Relaxed structures: Pm-3m KMgH3(110) on Fd-3m Si(110)

1 cell of KMgH3(110) on 1 of Si(110), with [001] along [1-10]; the film is strained by −3.4% and −3.4% in the plane and +1.0% along its normal. The learned potential PET-MAD placed the film on the substrate, for up to three pairs of terminations. DFT then relaxed up to 6 Å on each side of the interface, with the rest of the substrate held and the rest of the film rigid, and the same atoms of each slab alone.

The interface (23 H, 7 K, 7 Mg and 24 Si atoms), relaxed in r2SCAN+rVV10:
61
Lattice="3.8403 0 0 0 5.431 0 0 0 57.6" pbc="T T F"
H 0.008 2.223 7.145
H 1.932 4.58 7.145
Si 1.927 0.02 8.36
Si 0.008 1.355 8.361
Si 0.006 2.723 10.261
Si 1.927 4.077 10.259
Si 1.922 0.004 12.175
Si 0.004 1.359 12.173
Si 0 2.716 14.088
Si 1.92 4.073 14.088
Si 1.92 0 16.008
Si 0 1.358 16.008
Si 0 2.716 17.928
Si 1.92 4.073 17.928
Si 1.92 0 19.848
Si 0 1.358 19.848
Si 0 2.716 21.768
Si 1.92 4.073 21.768
Si 1.92 0 23.689
Si 0 1.358 23.689
Si 3.837 2.702 25.644
Si 1.917 4.064 25.583
Si 1.915 0.008 27.472
Si 3.835 1.368 27.611
Si 1.915 3.98 29.282
Si 3.834 2.612 29.654
H 1.918 5.031 30.383
Mg 3.825 1.167 32.053
H 1.905 1.049 32.297
K 1.903 3.733 32.385
H 3.824 5.132 33.499
H 3.824 2.448 33.598
K 1.903 1.085 34.979
H 1.903 3.812 35.042
Mg 3.823 3.81 35.038
H 3.823 2.455 36.439
H 3.823 5.179 36.421
H 1.903 1.098 37.855
Mg 3.823 1.098 37.855
K 1.903 3.813 37.855
H 3.823 2.456 39.274
H 3.823 5.171 39.274
K 1.903 1.098 40.692
H 1.903 3.813 40.692
Mg 3.823 3.813 40.692
H 3.823 2.456 42.111
H 3.823 5.171 42.111
H 1.903 1.098 43.529
Mg 3.823 1.098 43.529
K 1.903 3.813 43.529
H 3.823 2.456 44.948
H 3.823 5.171 44.948
K 1.902 1.117 46.339
H 1.903 3.812 46.343
Mg 3.823 3.816 46.379
H 3.82 5.209 47.677
H 3.821 2.534 47.861
Mg 3.823 1.007 49.081
H 1.901 1.289 49.094
K 1.903 3.89 49.455
H 3.821 5.275 50.47

The strained slab of Pm-3m KMgH3(110) alone (21 H, 7 K and 7 Mg atoms), relaxed in r2SCAN+rVV10:
35
Lattice="3.8403 0 0 0 5.431 0 0 0 33.6" pbc="T T F"
H 3.821 5.277 7.024
K 1.901 3.905 8.029
Mg 3.821 1.015 8.412
H 1.901 1.294 8.359
H 3.821 2.559 9.598
H 3.821 5.226 9.814
H 1.902 3.83 11.13
Mg 3.822 3.834 11.113
K 1.901 1.135 11.154
H 3.822 2.463 12.522
H 3.822 5.181 12.555
H 1.903 1.111 13.957
Mg 3.823 1.111 13.957
K 1.903 3.826 13.957
H 3.823 2.468 15.376
H 3.823 5.184 15.376
K 1.903 1.111 16.794
H 1.903 3.826 16.794
Mg 3.823 3.826 16.794
H 3.823 2.468 18.213
H 3.823 5.184 18.213
H 1.903 1.111 19.631
Mg 3.823 1.111 19.631
K 1.903 3.826 19.631
H 3.823 2.468 21.05
H 3.823 5.184 21.05
K 1.902 1.13 22.441
H 1.902 3.825 22.445
Mg 3.823 3.829 22.481
H 3.82 5.222 23.779
H 3.82 2.546 23.963
Mg 3.823 1.02 25.183
H 1.901 1.302 25.196
K 1.902 3.903 25.557
H 3.821 5.288 26.572
